Relaxed surfaces of NaCuTa2O6 (P42/nmc)

Miller indices refer to the conventional cell with roughly a = 7.7 Å, c = 7.7 Å. A slab's termination, or an adsorbate's site, needn't be the most stable one. Unless it was free, the lattice is the bulk crystal's, which may come from another functional.

A (001) slab (8 Cu, 8 Na, 48 O and 16 Ta atoms), relaxed in r2SCAN with the first 29 atoms held:
80
Lattice="7.6252 0 0 0 7.6252 0 0 0 28.9647" pbc="T T F"
Ta 0 0 11.781
Ta 3.813 0 11.781
Ta 0 3.813 11.781
Ta 3.813 3.813 11.781
O 4.249 5.719 12.041
O 7.189 5.719 12.041
O 1.906 4.146 12.287
O 1.906 7.291 12.287
Na 1.906 1.906 13.527
O 4.224 0.412 13.695
O 7.213 0.412 13.695
Cu 5.719 1.906 13.695
O 4.224 3.401 13.695
O 7.213 3.401 13.695
Cu 1.906 5.719 13.695
Na 5.719 5.719 13.862
O 0.334 5.719 15.102
O 3.479 5.719 15.102
O 1.906 0.436 15.348
O 1.906 3.376 15.348
Ta 0 0 15.608
Ta 3.813 0 15.608
Ta 0 3.813 15.608
Ta 3.813 3.813 15.608
O 5.719 4.249 15.868
O 5.719 7.189 15.868
O 4.146 1.906 16.113
O 7.291 1.906 16.113
Na 1.906 1.906 17.353
O 1.906 0.264 7.41
O 1.906 3.549 7.41
O 0.138 5.719 7.385
O 3.675 5.719 7.385
O 5.719 3.944 7.78
O 5.719 7.494 7.78
Ta 0.056 3.876 7.976
Ta 3.756 3.876 7.976
Ta 0.056 7.562 7.976
Ta 3.756 7.562 7.976
O 3.96 1.906 8.223
O 7.478 1.906 8.223
Na 1.906 1.906 9.638
Cu 5.719 1.906 9.727
O 0.408 4.258 9.765
O 3.404 4.258 9.765
O 0.408 7.18 9.765
O 3.404 7.18 9.765
Cu 1.906 5.719 9.997
Na 5.719 5.719 10.033
O 5.719 0.296 11.147
O 5.719 3.517 11.147
O 0.42 1.906 11.42
O 3.392 1.906 11.42
O 0.436 4.263 17.441
O 3.377 4.263 17.441
O 0.436 7.175 17.441
O 3.377 7.175 17.441
Cu 5.719 1.906 17.464
Cu 1.906 5.719 17.512
Na 5.719 5.719 17.694
O 5.719 0.318 18.789
O 5.719 3.495 18.789
O 0.353 1.906 19.026
O 3.459 1.906 19.026
Ta 3.891 0.062 19.516
Ta 7.547 0.062 19.516
Ta 3.891 3.75 19.516
Ta 7.547 3.75 19.516
O 4.247 5.719 19.682
O 7.191 5.719 19.682
O 1.906 3.89 19.984
O 1.906 7.548 19.984
Cu 1.906 5.719 20.231
O 4.357 0.472 21.249
O 7.081 0.472 21.249
O 4.357 3.34 21.249
O 7.081 3.34 21.249
Na 1.906 1.906 21.341
Cu 5.719 1.906 21.405
Na 5.719 5.719 21.536

A (112) slab (16 Cu, 16 Na, 96 O and 32 Ta atoms), relaxed in r2SCAN with the first 68 atoms held:
160
Lattice="10.7837 0 0 0 13.2229 0 0 0 28.8744" pbc="T T F"
O 2.696 2.862 11.654
O 2.696 9.474 11.654
O 1.04 5.142 12.063
O 4.352 11.753 12.063
O 9.2 6.028 12.372
O 6.976 12.64 12.372
O 6.431 5.443 12.487
O 9.744 12.054 12.487
O 0.582 1.139 12.877
Cu 2.696 1.139 12.877
O 4.809 1.139 12.877
Cu 8.088 1.139 12.877
Ta 2.696 4.444 12.877
Ta 8.088 4.444 12.877
O 0.582 7.75 12.877
Cu 2.696 7.75 12.877
O 4.809 7.75 12.877
Cu 8.088 7.75 12.877
Ta 2.696 11.056 12.877
Ta 8.088 11.056 12.877
O 9.744 3.446 13.267
O 6.431 10.057 13.267
O 6.976 2.86 13.382
O 9.2 9.472 13.382
O 4.352 3.747 13.691
O 1.04 10.358 13.691
O 2.696 6.026 14.1
O 2.696 12.638 14.1
O 1.584 3.445 14.206
O 3.808 10.056 14.206
Na 0 5.454 14.3
Na 5.392 12.066 14.3
Ta 0 2.246 14.437
Ta 5.392 2.246 14.437
Ta 0 8.857 14.437
Ta 5.392 8.857 14.437
Na 5.392 5.648 14.574
Na 0 12.26 14.574
O 9.2 1.046 14.669
O 6.976 7.658 14.669
O 8.088 5.076 14.774
O 8.088 11.688 14.774
O 6.431 0.744 15.184
O 9.744 7.356 15.184
O 3.808 1.631 15.493
O 1.584 8.243 15.493
O 1.04 1.045 15.608
O 4.352 7.657 15.608
Ta 2.696 0.047 15.997
Ta 8.088 0.047 15.997
Cu 2.696 3.353 15.997
O 5.974 3.353 15.997
Cu 8.088 3.353 15.997
O 10.201 3.353 15.997
Ta 2.696 6.659 15.997
Ta 8.088 6.659 15.997
Cu 2.696 9.964 15.997
O 5.974 9.964 15.997
Cu 8.088 9.964 15.997
O 10.201 9.964 15.997
O 1.04 5.66 16.387
O 4.352 12.272 16.387
O 3.808 5.074 16.502
O 1.584 11.686 16.502
O 6.431 5.961 16.811
O 9.744 12.573 16.811
O 8.088 1.629 17.221
O 8.088 8.241 17.221
O 10.774 5.417 7.029
O 4.13 5.352 7.663
Na 10.538 7.847 7.853
Na 5.768 0.234 8.08
O 6.763 3.216 8.187
O 8.166 8.68 8.374
O 7.972 0.632 8.49
Ta 0.053 4.394 8.461
O 9.538 3.072 8.604
Ta 5.377 4.413 8.623
O 1.717 3.476 8.811
O 1.362 9.209 8.823
Cu 2.847 6.081 8.877
O 3.892 10.391 9.204
Ta 8.005 2.109 9.524
Cu 8.142 12.133 9.523
O 4.312 3.261 9.573
O 10.107 5.521 9.834
O 6.216 5.596 9.822
Ta 2.877 8.983 9.776
O 10.102 12.136 9.788
O 3.789 0.592 9.942
Ta 2.661 2.147 9.941
Cu 8.169 5.498 9.938
O 6.125 12.147 9.863
O 4.364 7.68 10.028
Cu 2.949 11.858 9.992
O 1.048 1.239 10.137
O 1.678 6.899 10.14
Ta 8.268 8.73 10.135
O 6.381 1.579 10.51
O 10.032 8.228 10.484
Na 0.245 10.259 10.705
O 9.176 1.277 10.935
Na 5.528 10.104 10.901
O 8.051 10.457 10.902
O 8.085 3.749 11.038
O 6.907 7.849 11.112
Ta 5.493 13.206 11.221
Ta 10.66 13.179 11.168
Na 10.596 3.092 11.291
Ta 0.189 6.668 11.316
Ta 5.292 6.639 11.377
O 1.598 12.049 11.493
Na 5.48 3.339 11.61
O 3.855 5.375 11.581
O 9.247 5.728 17.294
Na 0.088 7.764 17.264
O 6.99 12.277 17.382
Ta 10.683 4.464 17.497
Ta 5.581 4.435 17.558
Na 5.204 8.011 17.583
Ta 0.101 11.12 17.653
Ta 5.268 11.146 17.707
O 1.516 3.254 17.762
O 2.693 7.353 17.836
O 3.784 9.826 17.939
O 2.659 0.646 17.972
Na 0.136 0.999 17.973
Na 5.636 0.844 18.17
O 4.64 2.875 18.39
O 0.989 9.524 18.364
Ta 2.876 2.372 18.74
O 7.069 4.203 18.734
O 6.439 9.864 18.737
O 9.756 3.423 18.847
Cu 2.777 5.605 18.936
Ta 8.053 8.955 18.934
O 9.181 10.51 18.932
Cu 8.34 12.468 18.882
O 4.715 5.582 19.041
O 0.734 12.179 19.012
Ta 8.269 2.12 19.099
O 0.825 5.507 19.052
O 4.71 12.189 19.087
O 9.703 7.842 19.301
Ta 2.613 8.994 19.35
Cu 2.75 12.193 19.352
O 9.284 0.711 19.67
Cu 8.238 5.022 19.998
O 6.754 1.894 20.051
O 7.109 7.627 20.064
Ta 10.769 6.689 20.251
O 4.146 8.031 20.27
Ta 5.445 6.708 20.413
O 2.58 10.47 20.384
O 2.775 2.423 20.5
O 1.372 7.886 20.687
Na 0.376 10.869 20.794
Na 5.146 3.256 21.022
O 9.522 5.751 21.211
O 5.382 5.686 21.845

A (001) slab (8 Cu, 8 Na, 48 O and 16 Ta atoms), relaxed in r2SCAN with the first 32 atoms held:
80
Lattice="7.6252 0 0 0 7.6252 0 0 0 30.2047" pbc="T T F"
O 0.334 5.719 12.684
O 3.479 5.719 12.684
O 1.906 0.436 12.929
O 1.906 3.376 12.929
Ta 0 0 13.189
Ta 3.813 0 13.189
Ta 0 3.813 13.189
Ta 3.813 3.813 13.189
O 5.719 4.249 13.449
O 5.719 7.189 13.449
O 4.146 1.906 13.695
O 7.291 1.906 13.695
Na 1.906 1.906 14.935
Cu 5.719 1.906 15.102
O 0.412 4.224 15.102
O 3.401 4.224 15.102
Cu 1.906 5.719 15.102
O 0.412 7.213 15.102
O 3.401 7.213 15.102
Na 5.719 5.719 15.27
O 5.719 0.334 16.51
O 5.719 3.479 16.51
O 0.436 1.906 16.755
O 3.376 1.906 16.755
Ta 0 0 17.015
Ta 3.813 0 17.015
Ta 0 3.813 17.015
Ta 3.813 3.813 17.015
O 4.249 5.719 17.275
O 7.189 5.719 17.275
O 1.906 4.146 17.521
O 1.906 7.291 17.521
Na 5.719 5.719 7.288
O 0.269 4.268 7.351
O 3.544 7.169 7.351
Cu 5.719 1.906 8.427
O 5.87 0.065 8.609
O 5.568 3.747 8.609
O 0.402 1.854 9.017
O 3.411 1.959 9.017
Ta 0.035 3.851 9.033
Ta 3.778 7.587 9.033
Ta 0.029 0.005 9.53
Ta 3.784 3.807 9.53
O 4.157 5.7 9.579
O 7.28 5.738 9.579
O 1.904 4.148 9.721
O 1.909 7.289 9.721
Na 1.906 1.906 11.09
Cu 5.719 1.906 11.219
O 4.247 0.43 11.309
O 7.2 0.418 11.271
O 4.238 3.395 11.271
O 7.191 3.383 11.309
Cu 1.906 5.719 11.254
Na 5.719 5.719 11.4
Na 1.906 1.906 18.797
O 7.259 0.359 18.943
O 4.315 0.487 18.904
Cu 5.719 1.906 18.929
O 7.123 3.326 18.904
O 4.178 3.454 18.943
Cu 1.906 5.719 19.021
Na 5.719 5.719 19.126
O 0.207 5.66 20.379
O 3.606 5.778 20.379
O 1.966 0.328 20.545
O 1.846 3.485 20.545
Ta 3.871 0.064 20.665
Ta 7.567 3.748 20.665
Ta 3.811 3.819 21.048
Ta 0.002 7.619 21.048
O 5.737 4.095 21.248
O 5.7 7.343 21.248
O 3.921 1.883 21.45
O 7.517 1.93 21.45
Na 1.906 1.906 22.688
O 3.11 4.348 22.687
O 0.702 7.089 22.687
Cu 1.906 5.719 22.82

A (101) slab (8 Cu, 8 Na, 48 O and 16 Ta atoms), relaxed in r2SCAN with the first 32 atoms held:
80
Lattice="7.6252 0 0 0 10.8029 0 0 0 25.2276" pbc="T T F"
O 1.906 5.563 10.717
Na 1.906 8.022 11.091
O 5.719 10.248 11.089
Ta 0 0.038 11.209
Ta 3.813 0.038 11.209
Cu 1.906 2.739 11.209
Ta 0 5.44 11.209
Ta 3.813 5.44 11.209
Cu 5.719 8.141 11.209
O 1.906 0.632 11.33
Na 5.719 2.858 11.328
O 5.719 5.316 11.702
O 0.334 3.736 12.203
O 3.479 3.736 12.203
O 0.436 9.312 12.376
O 3.376 9.312 12.376
O 4.224 1.103 12.851
O 7.213 1.103 12.851
O 0.412 6.504 12.851
O 3.401 6.504 12.851
O 5.719 8.028 13.317
O 5.719 3.241 13.785
Na 1.906 10.732 13.792
Cu 5.719 0.048 13.91
Ta 0 2.749 13.91
Ta 3.813 2.749 13.91
Cu 1.906 5.449 13.91
Ta 0 8.15 13.91
Ta 3.813 8.15 13.91
O 1.906 2.257 14.035
Na 5.719 5.568 14.028
O 1.906 8.272 14.503
Cu 1.906 1.062 7.135
Na 5.719 0.348 7.336
O 0.128 1.442 7.26
O 3.685 1.442 7.26
Cu 5.719 6.476 7.274
O 3.922 6.846 7.346
O 7.516 6.846 7.346
O 5.719 2.976 8.052
Na 1.906 5.661 8.108
O 5.719 8.931 8.226
O 1.906 3.282 8.514
Ta 3.865 2.753 8.601
Ta 7.573 2.753 8.601
O 1.906 8.024 8.621
Ta 3.893 8.179 8.668
Ta 7.545 8.179 8.668
O 4.093 4.511 9.558
O 7.345 4.511 9.558
O 0.32 9.911 9.57
O 3.493 9.911 9.57
O 4.146 1.725 10.109
O 7.292 1.725 10.109
O 4.151 7.227 10.26
O 7.286 7.227 10.26
O 0.413 4.487 14.883
O 3.4 4.487 14.883
O 4.119 9.965 14.886
O 7.319 9.965 14.886
O 4.267 7.233 15.531
O 7.171 7.233 15.531
O 4.145 1.938 15.673
O 7.293 1.938 15.673
Cu 5.719 3.143 16.36
Ta 3.839 0.008 16.534
Ta 7.598 0.008 16.534
O 5.719 5.208 16.51
Ta 0.097 5.452 16.477
Ta 3.715 5.452 16.477
O 1.906 0.568 16.625
O 1.906 6.299 16.684
O 5.719 0.15 17.112
Na 5.719 8.334 17.115
Cu 1.906 8.203 17.227
Na 1.906 2.798 17.339
O 0.296 9.322 17.533
O 3.517 9.322 17.533
O 0.318 4.308 17.816
O 3.495 4.308 17.816

A (211) slab (16 Cu, 16 Na, 96 O and 32 Ta atoms), relaxed in r2SCAN with the first 60 atoms held:
160
Lattice="10.8029 0 0 -0.0384 13.2229 0 0 0 27.3593" pbc="T T F"
Na 10.694 3.387 11.443
O 7.499 10 11.442
Cu 5.411 3.29 11.512
Ta 0 6.596 11.512
Ta 5.401 6.596 11.512
Cu 5.392 9.902 11.512
Ta -0.019 13.207 11.512
Ta 5.382 13.207 11.512
O 3.304 3.192 11.581
Na 0.109 9.805 11.58
O 1.646 5.493 11.786
O 2.567 9.499 11.796
O 1.627 12.105 11.786
O 9.622 11.703 12.04
O 4.395 11.62 12.223
O 7.047 5.968 12.459
O 7.028 12.58 12.459
O 5.279 8.18 12.727
O 9.815 5.394 12.769
O 4.24 5.594 12.753
Na 2.601 1.18 13.001
O 0.492 7.798 12.997
O 4.929 0.981 13.141
Cu 8.121 1.084 13.069
Ta 2.71 4.389 13.069
Ta 8.112 4.389 13.069
Na 2.82 7.598 13.137
Cu 8.102 7.695 13.069
Ta 2.691 11.001 13.069
Ta 8.093 11.001 13.069
O 0.142 0.599 13.411
O 1.181 3.185 13.386
O 6.408 3.385 13.369
O 9.176 2.81 13.68
O 9.157 9.422 13.68
O 0.988 10.381 13.915
O 6.563 10.299 14.098
O 2.815 12.502 14.343
O 3.775 3.285 14.352
O 3.756 9.897 14.352
Ta 0.019 2.183 14.627
Ta 5.421 2.183 14.627
Cu 0.01 5.489 14.627
O 2.117 5.587 14.557
Ta 0 8.794 14.627
Ta 5.401 8.794 14.627
Cu -0.01 12.1 14.627
Na 5.273 12.197 14.558
Na 5.53 5.392 14.695
O 8.686 12.002 14.696
O 7.066 1.081 14.901
O 7.988 5.086 14.911
O 7.047 7.692 14.901
O 4.24 7.29 15.155
O 9.815 7.207 15.338
O 1.665 1.556 15.573
O 1.646 8.167 15.573
O 10.7 3.767 15.842
O 4.433 0.981 15.884
O 9.661 1.181 15.867
Na 3.884 6.594 6.797
O 5.612 4.91 6.92
O 10.679 11.121 6.948
O 0.06 5.062 6.987
O 4.994 11.648 7.278
Cu 9.749 6.41 7.532
Na 5.651 0.674 7.716
O 2.779 8.073 8.089
O 1.961 1.02 8.375
Cu 0.14 1.41 8.488
Ta 5.159 4.253 8.505
O 8.678 7.483 8.498
Ta 0.082 4.2 8.595
O 3.606 5.296 8.56
O 7.174 9.893 8.558
O 7.796 0.693 8.729
O 4.264 2.52 8.656
Ta 5.559 10.823 8.736
Ta 0.129 11.041 8.66
O 9.669 2.763 8.84
O 6.998 3.41 8.858
O 1.856 10.466 9.255
O 1.73 3.719 9.381
O 10.574 12.713 9.535
O 9.679 9.955 9.562
Ta 2.726 1.956 9.737
O 4.389 9.722 9.717
Ta 7.936 2.101 9.83
Na 7.892 5.477 9.843
Ta 2.676 8.617 9.768
Ta 8.118 8.646 9.787
Cu 2.738 12.053 9.946
O 5.964 12.251 9.891
O 10.316 5.278 10.03
Na 8.252 12.058 10.01
Cu 2.689 5.446 10.131
O 5.584 5.042 10.343
O 6.562 7.619 10.293
O 0.977 7.751 10.301
O 3.75 0.445 10.523
O 3.72 7.172 10.643
O 6.34 1.596 10.915
O 1.198 1.446 10.977
O 9.193 1.091 11.244
O 9.16 7.659 11.249
O 8.264 3.686 11.311
Na 8.011 9.988 16.003
Na 8.37 3.171 16.083
Ta 2.655 6.527 16.143
Ta 8.131 6.522 16.144
Cu 2.649 9.908 16.11
Cu 2.98 3.168 16.225
O 5.965 3.377 16.177
O 10.325 9.779 16.232
Ta 2.614 13.181 16.161
Ta 8.148 13.181 16.19
O 3.888 5.076 16.5
O 1.006 12.171 16.494
O 5.488 9.437 16.575
O 6.591 11.978 16.589
O 3.677 11.56 16.836
O 6.377 5.939 17.037
O 1.222 5.815 17.242
Cu 5.466 7.601 17.344
O 9.163 5.538 17.404
O 8.217 8.126 17.432
O 9.192 12.129 17.455
O 7.539 1.238 17.585
Na 10.716 7.783 17.63
Cu 5.225 0.615 17.664
Ta 5.275 4.362 17.691
O 3.462 7.428 17.82
Ta 5.346 11.094 17.816
Ta 10.761 11.074 17.9
Ta 10.715 4.51 18.041
O 1.473 9.664 18.038
O 2.769 0.77 18.061
Na 0.042 1.046 18.208
O 5.246 2.455 18.54
O 9.282 3.056 18.543
O 1.298 3.09 18.555
Ta 3.103 2.59 18.672
O 6.808 10.228 18.876
Ta 7.523 2.519 19
O 3.785 4.395 19.028
Ta 2.869 8.809 18.96
O 6.801 4.352 19.067
Ta 8.103 8.93 19.095
O 9.773 9.772 19.103
O 5.275 12.508 19.117
O 4.137 10.145 19.204
O 0.653 12.129 19.174
O 0.029 5.343 19.592
Na 2.887 12.247 19.611
Cu 7.352 5.993 19.733
Cu 6.466 0.294 20.094
Na 2.18 5.772 20.16
O 7.791 7.645 20.353
O 2.317 8.017 20.445
O 7.59 1.658 20.597

A (110) slab (8 Cu, 8 Na, 48 O and 16 Ta atoms), relaxed in r2SCAN with the first 32 atoms held:
80
Lattice="7.6524 0 0 0 10.7837 0 0 0 25.1393" pbc="T T F"
Ta 0 0 11.186
Ta 3.826 0 11.186
O 5.739 0.582 11.186
Cu 1.913 2.696 11.186
Cu 5.739 2.696 11.186
O 5.739 4.809 11.186
Ta 0 5.392 11.186
Ta 3.826 5.392 11.186
O 1.913 5.974 11.186
Cu 1.913 8.088 11.186
Cu 5.739 8.088 11.186
O 1.913 10.201 11.186
O 3.321 1.584 12.297
O 0.505 3.808 12.297
O 4.331 6.976 12.297
O 7.147 9.2 12.297
O 0.26 1.04 12.842
O 3.566 4.352 12.842
O 7.392 6.431 12.842
O 4.086 9.744 12.842
O 5.739 2.696 13.299
O 1.913 8.088 13.299
Na 2.081 0 13.881
Na 5.907 0 13.881
Ta 0 2.696 13.881
Ta 3.826 2.696 13.881
Na 1.745 5.392 13.881
Na 5.572 5.392 13.881
Ta 0 8.088 13.881
Ta 3.826 8.088 13.881
O 1.913 2.696 14.464
O 5.739 8.088 14.464
O 7.298 1.399 7.4
O 4.18 3.993 7.4
O 0.354 6.79 7.4
O 3.472 9.385 7.4
Na 1.807 0.097 7.993
Na 2.019 5.295 7.993
Na 5.845 5.489 7.993
Na 5.633 10.687 7.993
O 1.913 2.696 8.086
O 5.739 8.088 8.086
Ta 0.036 2.588 8.688
Ta 3.79 2.804 8.688
Ta 7.617 7.98 8.688
Ta 3.862 8.195 8.688
O 5.739 2.696 9.171
O 1.913 8.088 9.171
O 3.665 0.88 9.391
O 0.161 4.511 9.391
O 3.987 6.272 9.391
O 7.491 9.903 9.391
O 0.56 1.616 10.207
O 3.266 3.775 10.207
O 7.092 7.008 10.207
O 4.387 9.167 10.207
O 4.149 1.032 14.916
O 7.329 4.36 14.916
O 3.503 6.424 14.916
O 0.323 9.752 14.916
O 7.268 1.547 15.449
O 4.21 3.845 15.449
O 0.384 6.939 15.449
O 3.442 9.237 15.449
Ta 3.846 0.155 16.522
Ta 7.632 5.237 16.522
Ta 3.806 5.547 16.522
Ta 0.02 10.629 16.522
Cu 1.913 2.696 16.643
Cu 5.739 8.088 16.643
O 1.955 0.712 16.683
O 1.871 4.68 16.683
O 5.697 6.103 16.683
O 5.781 10.072 16.683
O 4.503 1.388 17.703
O 6.975 4.004 17.703
O 3.149 6.78 17.703
O 0.677 9.396 17.703
Cu 5.739 2.696 17.774
Cu 1.913 8.088 17.774

A (210) slab (12 Cu, 12 Na, 72 O and 24 Ta atoms), relaxed in r2SCAN with the first 44 atoms held:
120
Lattice="7.6524 0 0 0 17.0505 0 0 0 25.1303" pbc="T T F"
Na 2.081 7.673 10.86
Na 5.907 7.673 10.86
Cu 1.913 16.198 10.86
Cu 5.739 16.198 10.86
O 0.505 3.559 11.159
O 5.739 10.414 11.16
O 3.566 12.13 11.25
O 1.913 1.153 11.528
O 0.26 6.358 11.518
O 4.331 14.791 11.563
Ta 0 1.705 11.713
Ta 3.826 1.705 11.713
Ta 0 10.23 11.713
Ta 3.826 10.23 11.713
O 5.739 2.258 11.897
O 3.321 5.669 11.862
O 7.392 14.103 11.908
O 4.086 8.33 12.175
O 1.913 10.046 12.265
O 7.147 16.901 12.267
Cu 1.913 4.263 12.565
Cu 5.739 4.263 12.565
Na 1.745 12.788 12.565
Na 5.572 12.788 12.565
O 7.147 8.675 12.864
O 1.913 15.53 12.865
O 4.086 0.195 12.955
O 5.739 6.268 13.234
O 7.392 11.473 13.223
O 3.321 2.856 13.268
Ta 0 6.82 13.418
Ta 3.826 6.82 13.418
Ta 0 15.345 13.418
Ta 3.826 15.345 13.418
O 0.26 2.168 13.613
O 1.913 7.373 13.602
O 4.331 10.784 13.567
O 3.566 13.445 13.88
O 0.505 4.966 13.972
O 5.739 15.161 13.97
Na 2.081 0.853 14.27
Na 5.907 0.853 14.27
Cu 1.913 9.378 14.27
Cu 5.739 9.378 14.27
O 0.276 10.419 7.23
Na 2.057 14.404 7.227
O 1.214 16.506 7.484
O 5.904 0.299 7.578
O 7.053 7.275 7.642
O 3.282 1.319 7.683
Na 5.481 2.904 7.731
Cu 5.771 6.008 7.732
O 2.111 8.365 7.719
Cu 1.614 11.533 7.882
O 4.388 4.825 8.144
Ta 0.25 8.843 8.139
O 0.367 13.308 8.128
O 5.468 9.497 8.178
Ta 4.201 17.024 8.414
Na 1.795 2.827 8.497
O 7.351 4.033 8.466
Ta 3.816 8.669 8.531
O 3.068 12.497 8.514
O 3.827 15.186 8.487
Ta 7.508 16.896 8.556
Cu 5.646 11.289 8.856
O 1.907 5.357 9.537
O 4.098 7.156 9.524
O 7.028 15.442 9.585
O 0.063 1.337 9.681
O 5.669 13.062 9.673
Ta 3.823 5.03 9.912
O 3.192 9.688 9.908
Ta 3.691 13.537 9.887
Ta 7.622 13.465 9.874
Ta 0.033 4.945 10.002
O 0.235 8.977 10.048
O 4.409 0.504 10.197
O 1.885 14.338 10.233
O 3.575 3.177 10.359
O 5.748 5.117 10.539
O 0.477 11.745 10.564
O 0.517 13.885 14.625
O 3.578 5.352 14.746
O 5.767 3.405 14.773
O 4.3 8.069 14.909
O 0.229 16.685 14.943
O 1.951 11.212 14.975
Ta 0.097 3.549 15.244
Ta 3.854 3.535 15.22
Ta 3.774 12.05 15.242
Ta 0.069 12.106 15.272
O 3.401 15.895 15.277
O 7.252 7.171 15.403
O 5.731 12.563 15.399
O 7.092 10.157 15.536
O 1.967 3.106 15.559
O 4.082 1.374 15.696
Cu 5.69 14.426 16.048
Ta 0.096 8.654 16.44
O 7.424 1.704 16.551
Ta 3.732 8.69 16.599
O 3.216 13.161 16.587
O 7.602 4.592 16.709
O 4.218 10.507 16.665
Ta 7.644 16.99 16.713
Cu 2.334 14.707 16.931
O 5.818 16.232 16.903
Ta 3.921 17.012 16.856
O 1.907 8.324 16.98
O 0.243 12.294 17.041
O 4.091 4.031 17.052
Na 2.095 5.326 17.142
Na 5.734 5.763 17.118
O 1.768 16.513 17.281
O 4.461 7.548 17.728
Na 6.139 11.068 17.85
Cu 4.041 2.488 18.047
O 6.885 8.785 17.969
O 3.945 0.717 18.535

A (221) slab (20 Cu, 20 Na, 120 O and 40 Ta atoms), relaxed in r2SCAN with the first 80 atoms held:
200
Lattice="10.7837 0 0 5.3918 16.2267 0 0 0 28.4531" pbc="T T F"
Na 5.392 6.176 11.789
O 4.809 14.448 11.845
Cu 8.088 14.448 11.845
O 11.366 14.448 11.845
Cu 13.48 14.448 11.845
Na 10.784 6.493 11.901
O 6.431 3.939 12.103
O 12.368 11.797 12.09
O 11.823 4.43 12.276
O 8.088 6.141 12.394
O 6.976 12.751 12.426
Ta 5.392 0.026 12.481
Ta 10.784 0.026 12.481
O 9.2 3.527 12.535
Ta 8.088 8.139 12.481
Ta 13.48 8.139 12.481
O 8.088 10.137 12.567
O 4.352 11.848 12.685
O 3.808 4.48 12.871
O 9.744 12.338 12.858
Cu 2.696 1.83 13.116
O 4.809 1.83 13.116
Cu 8.088 1.83 13.116
O 11.366 1.83 13.116
Na 5.392 9.785 13.061
Na 10.784 10.102 13.172
O 4.352 7.548 13.375
O 9.2 15.406 13.362
O 9.744 8.039 13.548
O 9.2 0.133 13.697
O 13.48 9.75 13.666
Ta 5.392 3.634 13.752
Ta 10.784 3.634 13.752
O 12.368 7.136 13.807
Ta 8.088 11.748 13.752
Ta 13.48 11.748 13.752
O 13.48 13.746 13.839
O 6.431 15.457 13.957
O 6.976 8.089 14.143
O 11.823 15.947 14.129
Na 5.392 13.394 14.332
Cu 2.696 5.439 14.388
O 5.974 5.439 14.388
Cu 8.088 5.439 14.388
O 10.201 5.439 14.388
Na 10.784 13.71 14.444
O 6.976 2.788 14.633
O 6.431 11.157 14.646
O 11.823 11.647 14.819
O 8.088 13.359 14.937
O 1.584 3.741 14.969
Ta 5.392 7.243 15.023
Ta 10.784 7.243 15.023
Ta 8.088 15.356 15.023
Ta 13.48 15.356 15.023
O 2.696 1.128 15.11
O 9.2 10.745 15.078
O 9.744 2.839 15.228
O 4.352 3.329 15.401
O 14.592 11.698 15.414
Na 10.784 0.776 15.603
Na 5.392 1.092 15.715
O 4.809 9.047 15.659
Cu 8.088 9.047 15.659
O 11.366 9.047 15.659
Cu 13.48 9.047 15.659
O 3.808 6.397 15.904
O 15.136 14.766 15.918
O 9.744 15.256 16.09
O 8.088 0.741 16.208
O 9.2 7.35 16.24
Ta 2.696 2.739 16.295
Ta 8.088 2.739 16.295
Ta 5.392 10.852 16.295
Ta 10.784 10.852 16.295
O 12.368 14.354 16.35
O 8.088 4.736 16.381
O 11.823 6.447 16.499
O 6.431 6.938 16.672
O 6.976 15.307 16.685
Cu 8.562 5.563 7.141
O 4.462 4.984 7.179
O 10.334 5.139 7.238
O 6.907 6.294 7.376
O 14.082 13.088 7.407
Na 5.436 11.923 7.529
O 8.021 12.7 7.569
Cu 4.056 3.333 7.705
Na 4.971 0.08 7.961
Cu 8.032 7.628 8.253
Ta 5.494 5.689 8.515
Cu 13.529 9.979 8.505
O 4.542 10.057 8.501
O 3.77 1.837 8.616
O 9.886 7.687 8.594
O 11.74 9.967 8.558
O 8.197 15.517 8.659
O 6.686 1.131 8.833
Ta 10.791 5.886 8.848
O 7.191 9.229 8.956
Ta 13.468 13.538 9.006
Ta 7.941 13.704 9.018
O 1.016 1.429 9.133
O 4.908 7.387 9.095
O 12.042 7.331 9.35
Cu 3.061 7.496 9.346
O 13.862 15.381 9.326
Na 5.371 15.694 9.296
O 11.692 13.052 9.454
O 12.216 4.73 9.584
O 6.146 13.493 9.57
Ta 2.612 1.02 9.835
O 6.878 5.135 9.807
Ta 10.896 8.959 9.832
Ta 5.503 9.221 9.883
Cu 8.494 10.187 9.928
O 4.278 4.773 10.023
Ta 7.989 1.016 10.056
O 8.379 2.886 10.095
O 9.653 5.314 10.248
O 14.514 12.543 10.164
Na 5.287 2.599 10.319
O 9.123 13.322 10.447
Na 10.773 2.907 10.484
O 10.193 10.814 10.555
O 5.984 10.905 10.724
O 4.386 0.323 10.915
O 9.804 0.77 11.006
O 9.308 8.278 11.005
O 2.722 2.566 11.141
Ta 2.693 4.558 11.078
Ta 8.061 4.531 11.168
O 3.913 8.972 11.185
Ta 10.834 12.553 11.176
Ta 5.381 12.618 11.25
O 7.007 16.073 11.341
O 2.708 6.485 11.437
O 6.484 8.196 11.408
O 11.912 8.786 11.507
O 7.022 0.897 11.664
Na 10.759 4.368 16.678
Cu 13.521 12.755 16.742
Na 5.509 4.674 16.778
Cu 8.16 12.64 16.841
O 6.1 12.657 16.925
O 10.174 12.681 16.889
O 7.079 10.05 17.096
O 1.094 1.948 17.204
O 6.52 2.581 17.427
O 2.488 4.335 17.436
Ta 8.071 6.384 17.52
O 12.462 11.086 17.452
Ta 5.489 14.439 17.519
Ta 10.782 14.558 17.531
Ta 2.68 6.266 17.586
O 3.897 1.914 17.651
O 2.852 8.281 17.796
O 9.287 2.565 17.915
O 9.911 10.141 17.878
O 4.514 10.478 18.005
O 6.098 0.019 18.201
Cu 8.009 0.026 18.207
O 9.718 5.519 18.348
Na 10.837 8.042 18.266
O 14.616 13.582 18.334
O 15.36 16.124 18.263
Na 5.373 8.098 18.538
Ta 10.838 1.582 18.684
O 4.264 6.011 18.744
O 8.432 7.985 18.688
Ta 8.012 9.849 18.706
Ta 13.391 10.024 18.67
O 9.182 14.655 18.669
Ta 5.304 2.013 18.961
O 6.963 5.725 18.979
O 11.541 13.476 19.163
O 12.22 6.262 19.27
O 6.329 13.946 19.317
O 8.458 11.687 19.543
O 11.205 3.311 19.733
O 12.061 9.439 19.719
Na 10.734 11.296 19.743
Ta 13.338 13.326 19.709
Ta 5.462 4.829 19.784
Ta 10.762 5.148 19.808
O 6.604 9.718 19.821
Na 5.364 11.6 19.848
Ta 8.14 13.567 19.753
O 1.259 0.807 19.851
Cu 2.298 3.27 19.882
O 4.108 3.446 19.873
O 6.6 3.273 20.105
O 13.756 11.504 20.055
Cu 3.027 0.773 20.208
O 4.865 0.868 20.378
Cu 8.08 4.277 20.77
O 9.607 5.315 21.2
O 13.415 14.329 21.156
Na 10.927 15.122 21.203
O 8.71 14.005 21.369
